Relaxed point defects in Ag2CdSnTe2Se2 (Fmm2)

Each is one defect in a periodic cell, named by the atoms that it adds and removes. Nearby atoms may have rearranged, and its site needn't be the most stable one. Unless it was free, the lattice is the bulk crystal's, which may come from another functional.

One Ag vacancy (Ag11Cd6Se12Sn6Te12, charge -1), relaxed in r2SCAN+rVV10:
47
Lattice="-4.3257 8.9173 6.2887 -4.3257 8.9173 -6.2887 -8.6515 -8.9173 0" pbc="T T T"
Ag -6.489 6.688 -6.258
Se -10.673 0.17 -4.998
Se -10.958 4.28 -5.009
Se -6.42 4.42 -4.908
Se -6.555 8.948 -4.904
Cd -12.879 0.038 -3.482
Cd -8.754 4.422 -3.493
Sn -8.697 -0.031 -3.372
Sn -12.933 4.484 -3.379
Sn -4.347 4.468 -3.354
Sn -8.633 8.908 -3.352
Te -8.612 -2.23 -1.684
Te -8.648 2.192 -1.71
Te -12.977 2.268 -1.706
Te -4.266 2.267 -1.68
Te -13.014 6.682 -1.692
Te -8.647 6.666 -1.727
Te -4.327 6.705 -1.723
Te -8.71 11.109 -1.682
Ag -2.003 2.239 -0.1
Ag -10.977 11.123 -0.097
Ag -10.809 -2.244 0.001
Ag -10.814 2.23 0.035
Ag -6.473 2.231 -0.012
Ag -10.823 6.701 -0.005
Ag -6.49 6.691 0.02
Ag -6.51 11.151 -0.013
Ag -6.474 -2.297 0.126
Ag -15.157 6.758 0.12
Se -10.724 -4.483 1.4
Se -10.897 -0.022 1.413
Se -6.415 0.004 1.424
Se -6.577 4.45 1.412
Se -10.73 4.479 1.415
Se -10.904 8.93 1.402
Se -6.395 8.928 1.416
Se -6.56 13.37 1.423
Cd -4.311 4.452 2.883
Cd -8.665 8.928 2.886
Sn -12.972 0.035 2.985
Cd -8.652 0.109 2.963
Cd -12.979 4.351 2.965
Sn -8.655 4.431 2.981
Te -8.666 6.682 4.607
Te -4.309 6.695 4.604
Te -12.69 2.147 4.723
Te -8.932 2.312 4.717

One Cd vacancy (Ag12Cd5Se12Sn6Te12, charge -2), relaxed in r2SCAN+rVV10:
47
Lattice="-4.3257 8.9173 6.2887 -4.3257 8.9173 -6.2887 -8.6515 -8.9173 0" pbc="T T T"
Ag -10.806 2.154 -6.176
Ag -6.5 6.784 -6.171
Se -10.902 4.46 -4.859
Se -6.397 4.463 -4.863
Se -10.773 0.014 -4.717
Se -6.524 8.918 -4.714
Sn -8.635 0.002 -3.399
Cd -8.65 4.462 -3.38
Sn -8.666 8.922 -3.395
Sn -12.975 4.364 -3.265
Sn -4.33 4.552 -3.267
Te -12.996 1.98 -1.971
Te -4.306 6.931 -1.96
Te -8.655 -2.202 -1.695
Te -8.663 2.189 -1.679
Te -4.272 2.272 -1.675
Te -13.033 6.643 -1.67
Te -8.632 6.73 -1.675
Te -8.648 11.121 -1.686
Ag -10.971 -2.254 -0.088
Ag -11.001 2.233 -0.116
Ag -6.305 6.681 -0.103
Ag -6.326 11.18 -0.093
Ag -6.487 -2.237 0.009
Ag -6.474 2.243 -0.006
Ag -10.831 6.671 -0.011
Ag -10.821 11.157 0.018
Ag -2.163 2.152 0.131
Ag -15.15 6.779 0.135
Se -10.698 -4.43 1.398
Se -10.925 -0.004 1.372
Se -6.477 0.004 1.405
Se -10.752 4.418 1.375
Se -6.549 4.492 1.38
Se -10.821 8.908 1.4
Se -6.371 8.922 1.372
Se -6.605 13.351 1.393
Cd -8.708 -0.018 2.901
Cd -13.016 4.457 2.882
Sn -8.654 4.46 2.911
Cd -4.289 4.465 2.889
Cd -8.593 8.938 2.896
Sn -12.976 0.003 2.959
Te -12.973 2.21 4.635
Te -8.682 2.263 4.599
Te -8.615 6.657 4.6
Te -4.329 6.711 4.636

One Sn vacancy (Ag12Cd6Se12Sn5Te12, charge -4), relaxed in r2SCAN+rVV10:
47
Lattice="-4.3257 8.9173 6.2887 -4.3257 8.9173 -6.2887 -8.6515 -8.9173 0" pbc="T T T"
Se -10.736 -0.003 -4.942
Se -10.907 4.444 -4.905
Se -6.398 4.467 -4.897
Se -6.563 8.922 -4.943
Cd -12.977 0.002 -3.41
Cd -8.655 4.464 -3.435
Sn -8.689 -0.022 -3.348
Sn -13 4.45 -3.336
Sn -4.303 4.471 -3.332
Sn -8.61 8.941 -3.346
Te -8.695 -2.287 -1.761
Te -8.614 11.207 -1.761
Te -8.669 2.223 -1.699
Te -4.306 2.252 -1.67
Te -12.993 6.668 -1.675
Te -8.613 6.697 -1.694
Te -12.982 2.248 -1.639
Te -4.314 6.673 -1.636
Ag -1.976 2.31 -0.062
Ag -15.318 6.617 -0.051
Ag -6.539 -2.221 -0.025
Ag -6.486 2.268 0.028
Ag -10.811 6.655 0.015
Ag -10.773 11.141 -0.021
Ag -10.751 -2.05 0.118
Ag -10.792 2.078 0.113
Ag -6.498 6.863 0.132
Ag -6.558 10.981 0.108
Se -10.751 -4.42 1.418
Se -6.391 0.001 1.423
Se -10.734 4.431 1.431
Se -6.564 4.495 1.427
Se -10.905 8.913 1.419
Se -6.547 13.34 1.421
Se -11.03 0.011 1.592
Se -6.259 8.93 1.602
Cd -8.767 -0.007 2.758
Cd -8.53 8.935 2.756
Cd -12.977 4.17 3.049
Sn -8.65 4.461 2.965
Cd -4.328 4.748 3.048
Te -13.012 1.836 4.404
Te -4.295 7.068 4.426
Te -8.662 2.231 4.613
Te -8.644 6.691 4.61
Ag -11.011 2.254 6.158
Ag -6.311 6.666 6.171

One Sn vacancy (Ag12Cd6Se12Sn5Te12, charge -3, atomic moments summing to 0.7 μB), relaxed in r2SCAN+rVV10:
47
Lattice="-4.3257 8.9173 6.2887 -4.3257 8.9173 -6.2887 -8.6515 -8.9173 0" pbc="T T T"
Se -10.737 -0.017 -4.918
Se -10.922 4.455 -4.904
Se -6.389 4.464 -4.899
Se -6.56 8.933 -4.936
Sn -8.677 -0.04 -3.356
Cd -8.657 4.463 -3.432
Cd -4.329 8.919 -3.389
Sn -8.618 8.96 -3.361
Sn -13.003 4.448 -3.321
Sn -4.308 4.47 -3.315
Te -8.69 -2.308 -1.748
Te -8.66 2.198 -1.708
Te -4.3 2.256 -1.672
Te -12.999 6.667 -1.684
Te -8.633 6.722 -1.701
Te -8.624 11.225 -1.747
Te -12.978 2.248 -1.629
Te -4.32 6.671 -1.628
Ag -6.678 -6.668 -0.083
Ag -1.942 2.313 -0.082
Ag -15.324 6.616 -0.053
Ag -10.62 15.581 -0.096
Ag -6.525 -2.215 -0.033
Ag -6.481 2.274 0.021
Ag -10.824 6.648 0.014
Ag -10.794 11.139 -0.03
Ag -10.757 -2.043 0.115
Ag -10.783 2.071 0.11
Ag -6.51 6.874 0.127
Ag -6.55 10.965 0.108
Se -10.738 -4.423 1.397
Se -6.393 0.007 1.412
Se -10.729 4.422 1.43
Se -6.579 4.505 1.419
Se -10.905 8.909 1.409
Se -6.574 13.335 1.4
Se -11.024 0.008 1.602
Se -6.264 8.93 1.627
Cd -8.755 -0.005 2.763
Cd -8.546 8.934 2.767
Cd -12.993 4.17 3.006
Sn -8.653 4.467 2.978
Cd -4.329 4.751 3.004
Te -12.965 1.782 4.403
Te -4.297 7.122 4.425
Te -8.684 2.239 4.611
Te -8.629 6.686 4.615

One interstitial Se atom (Ag12Cd6Se13Sn6Te12, charge -2), loosely relaxed in r2SCAN+rVV10:
49
Lattice="-4.3257 8.9173 6.2887 -4.3257 8.9173 -6.2887 -8.6515 -8.9173 0" pbc="T T T"
Ag -6.606 6.684 -6.164
Se -10.154 4.226 -5.273
Se -6.314 4.424 -4.876
Se -6.526 8.885 -4.771
Se -10.692 -0.075 -4.738
Sn -12.876 3.695 -4.38
Sn -4.245 4.398 -3.356
Se -12.003 6.002 -3.412
Cd -8.509 4.453 -3.299
Sn -8.629 8.907 -3.267
Cd -12.944 0.01 -3.221
Sn -8.615 -0.021 -3.183
Te -12.916 2.366 -1.772
Te -4.182 2.23 -1.686
Te -4.392 6.591 -1.708
Te -8.73 6.702 -1.581
Te -8.678 11.092 -1.573
Te -8.621 -2.244 -1.512
Te -8.559 2.208 -1.545
Te -13.114 7.098 -1.298
Ag -14.87 10.81 -0.152
Ag -6.4 11.211 -0.071
Ag -10.902 -2.238 0.027
Ag -10.821 2.372 -0.008
Ag -6.305 2.355 0.035
Ag -6.54 6.779 0.047
Ag -10.957 11.141 -0.002
Ag -6.387 -2.3 0.127
Ag -2.17 2.237 0.226
Ag -15.378 6.606 0.179
Ag -10.862 6.824 0.232
Se -10.947 0.052 1.315
Se -6.21 0.079 1.301
Se -6.663 4.541 1.407
Se -6.299 8.998 1.388
Se -15.082 4.402 1.498
Se -10.801 4.529 1.472
Se -2.503 4.533 1.458
Se -10.856 9.058 1.586
Cd -8.615 -0.229 2.566
Cd -8.515 8.939 2.87
Sn -12.918 0.007 3
Sn -8.7 4.447 2.982
Cd -4.54 4.448 3.021
Cd -12.925 4.413 3.085
Te -8.532 2.064 4.297
Te -8.637 6.712 4.546
Te -4.445 6.724 4.687
Te -12.939 2.14 4.784

One interstitial Te atom (Ag12Cd6Se12Sn6Te13, charge -2), loosely relaxed in r2SCAN+rVV10:
49
Lattice="-4.3257 8.9173 6.2887 -4.3257 8.9173 -6.2887 -8.6515 -8.9173 0" pbc="T T T"
Ag -10.735 2.358 -6.175
Se -10.643 0.039 -4.857
Se -10.904 4.546 -4.756
Se -6.396 4.55 -4.772
Se -6.535 9.224 -4.497
Cd -12.805 -0.231 -3.342
Sn -8.575 0.021 -3.287
Sn -4.385 4.226 -3.254
Cd -8.63 4.481 -3.315
Sn -12.935 4.253 -3.22
Sn -8.693 8.983 -3.091
Te -4.196 1.891 -1.757
Te -4.23 6.471 -1.652
Te -12.983 1.997 -1.646
Te -8.579 2.214 -1.592
Te -13.089 6.502 -1.634
Te -8.505 -2.105 -1.466
Te -8.678 6.698 -1.509
Te -8.654 11.183 -1.42
Ag -2.263 -1.156 -0.235
Ag -10.799 1.995 0.018
Ag -6.286 2.183 -0.034
Ag -6.411 6.635 0.043
Ag -11.012 11.35 -0.017
Ag -10.737 -2.36 0.061
Ag -2.153 2.293 0.052
Ag -15.206 6.684 0.141
Ag -10.925 6.712 0.129
Ag -6.4 11.232 0.139
Ag -6.33 -1.938 0.294
Se -11.482 4.339 1.041
Se -6.117 4.41 1.34
Se -10.968 9.065 1.297
Se -6.225 8.904 1.362
Se -10.862 -0.14 1.465
Se -10.7 -4.493 1.568
Se -6.633 13.389 1.555
Se -6.445 0.185 1.688
Sn -8.752 3.626 1.849
Cd -8.558 8.726 2.632
Sn -12.9 0.059 3.013
Cd -8.74 -0.112 3.13
Cd -4.254 4.491 3.101
Cd -13.051 4.588 3.071
Te -9.435 6.121 3.123
Te -8.749 2.276 4.473
Te -12.93 2.257 4.704
Te -4.392 6.824 4.737
Te -8.373 5.854 5.638

One interstitial Ag atom (Ag13Cd6Se12Sn6Te12, charge +1), relaxed in r2SCAN+rVV10:
49
Lattice="-4.3257 8.9173 6.2887 -4.3257 8.9173 -6.2887 -8.6515 -8.9173 0" pbc="T T T"
Se -10.712 0.056 -4.858
Se -10.938 4.378 -4.881
Se -6.379 4.459 -4.911
Se -6.515 8.919 -4.941
Cd -12.966 -0.003 -3.401
Sn -13.09 4.372 -3.358
Cd -8.588 4.412 -3.409
Sn -8.538 9.008 -3.352
Sn -8.613 -0.022 -3.349
Sn -4.333 4.436 -3.319
Ag -10.816 6.672 -3.23
Te -8.628 -2.207 -1.671
Te -12.971 2.217 -1.662
Te -8.724 2.188 -1.698
Te -4.328 2.2 -1.713
Te -13.232 6.632 -1.696
Te -8.413 6.75 -1.679
Te -4.331 6.663 -1.698
Te -8.654 11.17 -1.666
Ag -10.832 6.689 -0.288
Ag -6.528 2.29 -0.106
Ag -10.813 -2.217 -0.013
Ag -2.167 2.225 -0.019
Ag -6.492 11.147 0.008
Ag -6.485 -2.231 0.092
Ag -10.844 2.278 0.097
Ag -10.784 11.105 0.098
Ag -15.343 6.713 0.242
Ag -6.294 6.669 0.232
Se -10.785 -4.467 1.343
Se -10.725 4.555 1.338
Se -10.907 8.822 1.333
Se -10.925 0.003 1.373
Se -6.357 0.064 1.414
Se -6.59 4.402 1.419
Se -6.402 8.952 1.433
Se -6.576 13.34 1.433
Cd -8.695 8.88 2.849
Cd -8.715 0.055 2.872
Cd -12.942 4.506 2.853
Sn -8.689 4.484 2.935
Cd -4.339 4.475 2.878
Sn -12.973 0.029 2.967
Te -12.977 2.262 4.576
Te -8.573 2.271 4.587
Te -8.672 6.67 4.611
Te -4.315 6.716 4.589
Ag -10.775 2.158 6.173
Ag -6.492 6.681 6.269

One interstitial Cd atom (Ag12Cd7Se12Sn6Te12, charge +1, atomic moments summing to 0.6 μB), relaxed in r2SCAN+rVV10:
49
Lattice="-4.3257 8.9173 6.2887 -4.3257 8.9173 -6.2887 -8.6515 -8.9173 0" pbc="T T T"
Se -6.412 8.932 -4.988
Se -10.694 0.079 -4.858
Se -6.314 4.446 -4.949
Se -10.874 4.428 -4.807
Cd -12.926 -0.018 -3.398
Sn -13.197 4.295 -3.394
Cd -8.451 4.309 -3.422
Sn -8.434 9.067 -3.381
Sn -8.606 -0.043 -3.342
Sn -4.304 4.42 -3.308
Cd -10.82 6.682 -3.25
Te -8.668 -2.225 -1.659
Te -8.726 2.155 -1.672
Te -4.35 2.17 -1.711
Te -13.244 6.66 -1.723
Te -8.399 6.713 -1.709
Te -4.392 6.66 -1.7
Te -12.979 2.162 -1.627
Te -8.653 11.207 -1.64
Ag -10.83 6.691 -0.29
Ag -2.167 2.231 -0.065
Ag -6.533 2.268 -0.089
Ag -10.874 -2.207 -0.031
Ag -6.485 -2.232 0.009
Ag -6.497 11.155 0.015
Ag -10.855 2.316 0.099
Ag -10.775 11.073 0.1
Ag -15.332 6.723 0.278
Ag -6.309 6.673 0.278
Se -10.98 0.022 1.339
Se -2.249 4.451 1.291
Se -10.729 4.576 1.341
Se -10.904 8.806 1.335
Se -6.613 4.387 1.419
Se -6.428 8.964 1.445
Se -6.545 13.344 1.442
Se -6.403 0.029 1.484
Cd -8.704 8.868 2.846
Cd -8.84 0.146 2.865
Cd -12.93 4.507 2.853
Sn -8.698 4.499 2.945
Cd -4.383 4.477 2.878
Sn -4.344 8.952 2.979
Te -12.953 2.281 4.584
Te -8.571 2.297 4.616
Te -8.629 6.683 4.623
Te -4.262 6.707 4.587
Ag -10.767 2.194 6.198
Ag -6.436 6.682 6.259

Se in place of one Ag atom (Ag11Cd6Se13Sn6Te12, charge +1), loosely relaxed in r2SCAN+rVV10:
48
Lattice="-4.3257 8.9173 6.2887 -4.3257 8.9173 -6.2887 -8.6515 -8.9173 0" pbc="T T T"
Ag -6.484 6.685 -6.262
Se -10.641 0.175 -4.758
Se -6.471 4.465 -4.837
Se -6.519 8.897 -4.839
Se -10.977 4.365 -4.728
Cd -12.895 0.002 -3.358
Cd -8.722 4.417 -3.324
Sn -4.362 4.456 -3.33
Sn -8.63 8.897 -3.327
Sn -8.651 -0.039 -3.189
Sn -12.998 4.46 -3.181
Te -4.121 2.239 -1.68
Te -4.285 6.649 -1.673
Te -8.685 6.706 -1.667
Te -8.868 11.114 -1.678
Te -8.545 -2.294 -1.595
Te -13.089 2.213 -1.59
Te -8.54 2.195 -1.581
Te -13.089 6.704 -1.576
Ag -10.819 2.231 -0.086
Ag -10.764 -2.266 0.019
Ag -6.302 2.257 0.001
Ag -10.861 6.724 0.017
Ag -6.483 6.707 -0.043
Ag -6.684 11.143 -0.012
Ag -6.448 -2.354 0.227
Ag -2.018 2.24 0.154
Ag -10.985 11.126 0.153
Ag -15.187 6.87 0.265
Se -10.929 0.003 1.337
Se -10.705 4.447 1.337
Se -6.668 13.401 1.332
Se -6.336 -0.003 1.356
Se -6.498 4.497 1.37
Se -6.472 8.905 1.38
Se -10.704 -4.446 1.491
Se -10.93 8.892 1.492
Cd -8.637 -0.286 2.694
Cd -13.015 4.695 2.677
Sn -8.61 4.588 2.838
Sn -4.366 8.753 2.847
Cd -4.303 4.473 2.935
Cd -8.682 8.88 2.933
Te -8.519 2.159 4.305
Te -13.138 2.27 4.3
Te -8.682 6.638 4.668
Te -4.273 6.711 4.678
Se -10.823 2.406 5.385

Te in place of one Ag atom (Ag11Cd6Se12Sn6Te13, charge +3), relaxed in r2SCAN+rVV10:
48
Lattice="-4.3257 8.9173 6.2887 -4.3257 8.9173 -6.2887 -8.6515 -8.9173 0" pbc="T T T"
Ag -6.494 6.685 -6.267
Se -10.764 -0.214 -4.874
Se -6.328 4.494 -4.87
Se -10.866 4.688 -4.852
Se -6.65 8.875 -4.873
Cd -8.511 4.516 -3.357
Cd -4.453 8.853 -3.378
Sn -8.6 0.026 -3.332
Sn -13.051 4.429 -3.317
Sn -4.269 4.459 -3.309
Sn -8.716 8.911 -3.316
Te -8.701 -2.16 -1.676
Te -13.009 2.201 -1.722
Te -8.623 2.243 -1.712
Te -4.241 2.197 -1.724
Te -12.951 6.618 -1.666
Te -8.739 11.168 -1.729
Te -8.689 6.725 -1.643
Te -4.283 6.65 -1.647
Ag -6.489 -2.075 -0.088
Ag -10.821 2.232 -0.1
Ag -6.425 2.2 -0.054
Ag -15.159 6.525 -0.062
Ag -6.559 11.163 -0.063
Te -6.483 -6.648 -0.002
Ag -6.484 6.69 -0.012
Ag -10.809 -2.149 0.084
Ag -10.83 6.609 0.069
Ag -2.285 2.24 0.209
Ag -10.698 11.131 0.209
Se -6.593 4.438 1.318
Se -6.386 8.935 1.329
Se -10.747 -4.395 1.394
Se -6.464 0.039 1.423
Se -10.892 0.091 1.406
Se -10.746 4.368 1.403
Se -10.89 8.846 1.39
Se -6.524 13.316 1.422
Cd -4.377 4.496 2.837
Cd -8.615 8.879 2.835
Cd -8.694 -0.117 2.876
Sn -8.645 4.532 2.866
Cd -12.947 4.579 2.869
Sn -4.338 8.845 2.878
Te -13.19 2.213 4.623
Te -8.428 2.254 4.607
Te -8.622 6.658 4.589
Te -4.357 6.711 4.595

Te in place of one Ag atom (Ag11Cd6Se12Sn6Te13, charge +1), loosely relaxed in r2SCAN+rVV10:
48
Lattice="-4.3257 8.9173 6.2887 -4.3257 8.9173 -6.2887 -8.6515 -8.9173 0" pbc="T T T"
Se -6.429 4.461 -4.859
Se -6.531 8.854 -4.853
Se -10.597 0.252 -4.804
Se -10.88 4.661 -4.602
Cd -12.864 -0.061 -3.442
Cd -8.565 4.322 -3.256
Sn -4.332 4.433 -3.338
Sn -8.614 8.859 -3.302
Sn -8.64 -0.114 -3.215
Sn -13.022 4.411 -3.185
Te -4.253 2.212 -1.69
Te -4.262 6.637 -1.693
Te -8.701 6.654 -1.661
Te -8.546 -2.378 -1.642
Te -13.061 2.14 -1.641
Te -8.558 2.093 -1.561
Te -13.097 6.636 -1.556
Te -8.795 11.07 -1.639
Ag -10.84 2.199 -0.075
Ag -6.478 6.731 -0.095
Ag -10.742 -2.287 0
Ag -10.868 6.718 0.033
Ag -6.604 11.174 0.017
Ag -6.451 -2.13 0.139
Ag -6.363 2.326 0.065
Ag -2.148 2.197 0.15
Ag -10.935 11.112 0.155
Ag -15.213 6.953 0.255
Se -10.896 -0.031 1.338
Se -10.673 4.419 1.315
Se -6.677 13.458 1.286
Se -6.372 0.094 1.45
Se -6.48 4.556 1.385
Se -6.447 8.899 1.351
Se -10.697 -4.479 1.46
Se -10.907 8.872 1.487
Cd -13 4.606 2.615
Cd -8.663 -0.275 2.787
Sn -4.345 8.705 2.824
Cd -4.29 4.398 2.94
Sn -8.597 4.52 2.85
Cd -8.646 8.851 2.912
Te -13.355 2.201 4.206
Te -8.573 2.164 4.427
Te -8.663 6.615 4.642
Te -4.254 6.663 4.653
Te -11.022 2.93 5.548
Ag -6.469 6.669 6.268

Te in place of one Cd atom (Ag12Cd5Se12Sn6Te13, charge +2), relaxed in r2SCAN+rVV10:
48
Lattice="-4.3257 8.9173 6.2887 -4.3257 8.9173 -6.2887 -8.6515 -8.9173 0" pbc="T T T"
Se -10.478 0.046 -4.968
Se -6.859 8.916 -4.972
Se -10.892 4.423 -4.934
Se -6.403 4.522 -4.915
Te -4.395 8.876 -3.463
Sn -4.316 4.424 -3.429
Sn -12.979 4.472 -3.443
Cd -8.656 4.46 -3.442
Sn -8.488 0.003 -3.34
Sn -8.848 8.929 -3.315
Te -8.672 -2.228 -1.728
Te -12.91 2.15 -1.676
Te -8.658 2.228 -1.727
Te -8.64 6.693 -1.726
Te -8.618 11.159 -1.712
Te -4.409 2.32 -1.647
Te -12.921 6.546 -1.632
Te -4.338 6.71 -1.63
Ag -6.549 -2.252 0.017
Ag -2.214 2.209 -0.016
Ag -15.097 6.739 0.033
Ag -6.476 11.129 0.007
Ag -10.767 -2.203 0.052
Ag -10.72 2.18 0.086
Ag -6.588 2.245 0.08
Ag -10.73 6.682 0.059
Ag -6.566 6.754 0.067
Ag -10.736 11.191 0.051
Se -10.762 -4.475 1.363
Se -6.538 -0.016 1.378
Se -10.729 4.431 1.394
Se -6.577 4.5 1.391
Se -10.775 8.93 1.368
Se -6.387 8.951 1.438
Se -6.547 13.384 1.352
Se -10.906 -0.02 1.453
Cd -12.967 4.431 2.874
Cd -4.353 4.498 2.882
Cd -8.613 8.941 2.936
Cd -8.69 -0.058 2.965
Sn -8.652 4.446 2.955
Sn -4.329 8.92 2.994
Te -12.997 2.22 4.625
Te -8.567 2.234 4.618
Te -8.701 6.661 4.611
Te -4.286 6.707 4.631
Ag -10.779 2.236 6.213
Ag -6.498 6.715 6.229

Ag in place of one Se atom (Ag13Cd6Se11Sn6Te12, charge +1), loosely relaxed in r2SCAN+rVV10:
48
Lattice="-4.3257 8.9173 6.2887 -4.3257 8.9173 -6.2887 -8.6515 -8.9173 0" pbc="T T T"
Se -10.766 0.007 -4.863
Se -10.85 4.334 -4.874
Se -6.31 4.498 -4.877
Se -6.424 8.886 -4.881
Cd -8.573 4.448 -3.43
Cd -12.915 -0.011 -3.325
Sn -8.693 0.001 -3.336
Sn -12.897 4.419 -3.322
Sn -4.284 4.475 -3.275
Sn -8.431 8.927 -3.284
Te -8.524 2.202 -1.672
Te -8.691 6.677 -1.705
Te -8.654 11.143 -1.661
Te -8.526 -2.152 -1.604
Te -13.15 2.223 -1.559
Te -4.3 2.281 -1.614
Te -13.075 6.607 -1.633
Te -4.488 6.694 -1.538
Ag -10.787 -2.669 -0.251
Ag -10.783 2.643 -0.303
Ag -11.796 -0.003 -0.019
Ag -2.063 2.158 -0.015
Ag -10.863 6.664 0.021
Ag -15.342 6.758 -0.021
Ag -10.7 15.616 -0.033
Ag -6.422 2.227 0.131
Ag -10.816 11.163 0.082
Ag -6.384 -2.315 0.17
Ag -6.695 6.717 0.19
Ag -6.649 11.23 0.262
Se -6.175 -0.026 1.426
Se -6.557 4.445 1.447
Se -10.957 8.899 1.413
Se -10.68 -4.574 1.467
Se -10.726 4.482 1.488
Se -15.202 4.602 1.473
Se -6.624 8.949 1.484
Sn -12.841 0.016 2.509
Cd -4.3 4.492 2.943
Cd -12.973 4.48 2.992
Sn -8.613 4.467 2.987
Cd -8.792 8.925 2.996
Cd -7.881 -0.008 3.381
Te -13.014 2.092 4.413
Te -4.345 6.85 4.405
Te -8.7 2.283 4.693
Te -8.623 6.649 4.67
Ag -10.998 2.158 6.228

Ag in place of one Se atom (Ag13Cd6Se11Sn6Te12, charge -1), loosely relaxed in r2SCAN+rVV10:
48
Lattice="-4.3257 8.9173 6.2887 -4.3257 8.9173 -6.2887 -8.6515 -8.9173 0" pbc="T T T"
Ag -6.388 6.704 -6.212
Se -10.799 -0.005 -4.91
Se -10.972 4.318 -4.862
Se -6.355 4.463 -4.858
Se -6.423 8.92 -4.828
Cd -8.673 4.442 -3.467
Sn -8.749 -0.019 -3.367
Cd -12.904 0.017 -3.279
Sn -4.306 4.497 -3.276
Sn -8.525 8.92 -3.295
Sn -12.97 4.473 -3.208
Te -12.933 6.798 -1.757
Te -8.453 -2.203 -1.699
Te -8.471 2.199 -1.743
Te -8.686 6.649 -1.717
Te -8.664 11.146 -1.666
Te -4.272 2.281 -1.62
Te -13.001 2.245 -1.514
Te -4.313 6.692 -1.527
Ag -10.632 2.615 -0.201
Ag -10.614 -2.595 -0.144
Ag -15.176 6.709 -0.146
Ag -10.862 11.141 0.034
Ag -6.394 2.238 0.131
Ag -2.091 2.252 0.118
Ag -10.846 6.664 0.052
Ag -6.593 6.718 0.067
Ag -6.379 -2.304 0.209
Ag -6.586 11.191 0.157
Ag -10.818 0.02 0.775
Se -6.227 -0.013 1.433
Se -6.608 4.469 1.447
Se -10.987 8.904 1.421
Se -6.798 8.924 1.422
Se -6.582 13.495 1.435
Se -10.74 4.483 1.535
Se -10.755 -4.488 1.58
Cd -8.754 -0.01 2.416
Sn -4.358 8.941 2.474
Cd -13.036 4.388 2.992
Cd -4.416 4.557 3.03
Cd -8.859 8.883 3.038
Sn -8.638 4.388 3.05
Te -13.084 2.066 4.49
Te -8.641 2.082 4.543
Te -4.381 6.902 4.494
Te -8.614 6.599 4.707
Ag -10.898 2.19 6.131

Ag in place of one Se atom (Ag13Cd6Se11Sn6Te12, charge -3), loosely relaxed in r2SCAN+rVV10:
48
Lattice="-4.3257 8.9173 6.2887 -4.3257 8.9173 -6.2887 -8.6515 -8.9173 0" pbc="T T T"
Ag -6.447 6.554 -6.074
Se -6.588 4.148 -5.119
Se -10.797 -0.103 -4.915
Se -11.034 4.385 -4.879
Se -6.403 8.822 -4.745
Cd -8.683 4.441 -3.597
Sn -4.496 4.929 -3.458
Sn -8.737 -0.049 -3.377
Sn -8.569 8.882 -3.296
Cd -12.859 0.098 -3.178
Sn -12.977 4.58 -3.154
Te -12.988 7.085 -2.022
Te -8.385 -2.289 -1.774
Te -8.468 2.206 -1.829
Te -4.278 2.587 -1.671
Te -8.598 6.587 -1.715
Te -8.553 11.085 -1.636
Te -12.716 2.387 -1.457
Te -4.135 7.165 -1.075
Ag -10.447 -2.871 -0.164
Ag -14.966 6.54 -0.182
Ag -10.95 6.661 -0.182
Ag -10.886 10.841 -0.201
Ag -2.208 2.125 0.12
Ag -6.352 2.18 0.06
Ag -6.366 11.06 0.083
Ag -6.374 -2.212 0.22
Ag -10.315 2.24 0.212
Ag -6.566 6.716 0.162
Ag -11.263 -0.264 0.621
Se -10.693 4.525 1.426
Se -10.956 8.788 1.428
Se -6.516 13.361 1.361
Se -6.362 0.023 1.541
Se -6.606 4.427 1.477
Se -6.758 8.936 1.569
Se -2.124 4.299 1.661
Cd -9.111 0.444 2.082
Sn -4.353 8.912 2.739
Cd -13.023 4.313 2.855
Cd -4.439 4.547 3.083
Sn -8.67 4.555 3.054
Cd -8.87 9.172 3.116
Te -8.752 2.166 4.455
Te -13.084 2.143 4.619
Te -8.603 6.776 4.702
Te -4.381 6.808 4.692
Ag -10.865 2.155 6.25

Ag in place of one Te atom (Ag13Cd6Se12Sn6Te11, charge +1), loosely relaxed in r2SCAN+rVV10:
48
Lattice="-4.3257 8.9173 6.2887 -4.3257 8.9173 -6.2887 -8.6515 -8.9173 0" pbc="T T T"
Ag -10.635 2.182 -5.837
Se -6.462 4.389 -4.991
Se -10.955 4.517 -4.896
Se -6.558 8.9 -4.914
Se -10.738 -0.161 -4.817
Cd -8.681 4.53 -3.437
Sn -4.437 4.512 -3.409
Cd -4.361 8.971 -3.371
Sn -8.622 -0.005 -3.307
Sn -12.981 4.45 -3.285
Sn -8.617 8.991 -3.309
Te -4.239 2.198 -1.827
Te -8.546 2.252 -1.717
Te -12.932 6.673 -1.675
Te -8.629 6.746 -1.689
Te -4.35 6.66 -1.709
Te -8.688 11.213 -1.659
Te -8.653 -2.218 -1.614
Te -12.986 2.252 -1.622
Ag -11.043 11.075 -0.193
Ag -10.728 2.105 -0.052
Ag -10.88 -2.213 0.029
Ag -6.426 -2.168 0.009
Ag -6.399 2.173 0.012
Ag -6.483 6.461 0.014
Ag -15.129 6.573 -0.037
Ag -10.765 15.575 -0.023
Ag -10.779 6.676 0.056
Ag -6.538 10.942 0.086
Ag -2.345 2.278 0.164
Se -10.648 4.379 1.32
Se -10.703 -4.429 1.423
Se -10.932 -0.027 1.42
Se -6.264 8.71 1.394
Se -10.917 8.933 1.38
Se -6.555 13.261 1.449
Se -6.377 -0.003 1.451
Se -6.522 4.335 1.501
Cd -12.817 4.747 2.711
Cd -8.573 8.782 2.687
Cd -8.688 -0.053 2.821
Sn -8.642 4.427 2.976
Cd -4.275 4.642 2.986
Sn -12.911 0.405 3.093
Ag -5.841 11.452 3.577
Te -8.997 2.181 4.553
Te -8.631 6.663 4.575
Te -4.29 6.939 4.603
